Computed properties of Zn2CrS4 (I-42m)

This crystal was modelled from Cu2CrS4 (I-42m; itself a constructed crystal) by replacing Cu by Zn.

How was it computed?
We optimised the atoms and lattice with plane-wave r2SCAN+rVV10 in VASP, keeping the symmetry. We then ran the hybrid HSE06 (VASP) on the result. For comparison we relaxed it with rev-vdW-DF2 (VASP).

Computing times, on virtual CPUs of a shared AMD EPYC server
Method | k-points | One run
r2SCAN+rVV10 (VASP) | 10×10×10 | not given
rev-vdW-DF2 (VASP) | 10×10×10 | not given
HSE06 (VASP) | 6×6×6 | not given
PBEsol+DMFT (w2dynamics) | 8×8×8 | 13 min on 8 CPUs
One run is the wall time to compute the 7-atom cell from scratch, at fixed geometry with those k-points, plus any analysis of its bands, orbitals and charges, which differs between methods. DMFT's k-points and times are for primitive cells, which can have fewer atoms, and one run covers its bands and all the iterations of its loop.

The formation energy's elemental references include the S8 molecule. The spins were started parallel, and another order may lie lower.

Where are the atoms?
The crystal is tetragonal (I-42m). Its primitive cell in JSON:
{"lattice_angstrom": [[-2.8192, 2.8192, 4.7729], [2.8192, -2.8192, 4.7729], [2.8192, 2.8192, -4.7729]], "species": ["S", "S", "S", "S", "Cr", "Zn", "Zn"], "fractional": [[0.9004, 0.3572, 0.0], [0.6428, 0.6428, 0.5432], [0.3572, 0.9004, 0.0], [0.0996, 0.0996, 0.4568], [0.0, 0.0, 0.0], [0.0, 0.5, 0.5], [0.5, 0.0, 0.5]]}

What does the calculation predict?
Property | Method and value
Band gap (eV) | r2SCAN+rVV10 gives 1.01, HSE06 gives 2.10, rev-vdW-DF2 gives 0.52
Formation energy (eV/atom) | r2SCAN+rVV10 gives −0.700, rev-vdW-DF2 gives −0.590
Spin moment per atom (μB) | r2SCAN+rVV10 gives 0.29, HSE06 gives 0.29, rev-vdW-DF2 gives 0.29
Volume per atom (Å³) | r2SCAN+rVV10 gives 21.68, rev-vdW-DF2 gives 21.75

In r2SCAN+rVV10 the valence edge is mainly Cr d and S p; the conduction edge is mainly Cr d and S p. Dynamical mean-field theory (PBEsol+DMFT in w2dynamics; U = 4.5 eV and J = 0.7 eV on Cr d; a static U of 3 eV on S p) describes the paramagnet at 600 K. Such results depend on U and J, and a gap is typically 0.6 eV off. The paramagnet is an insulator, whose states are 61% Cr d just below the gap and 51% just above. It has a gap of about 0.6 eV and unscreened d moments of up to 2.1 μB.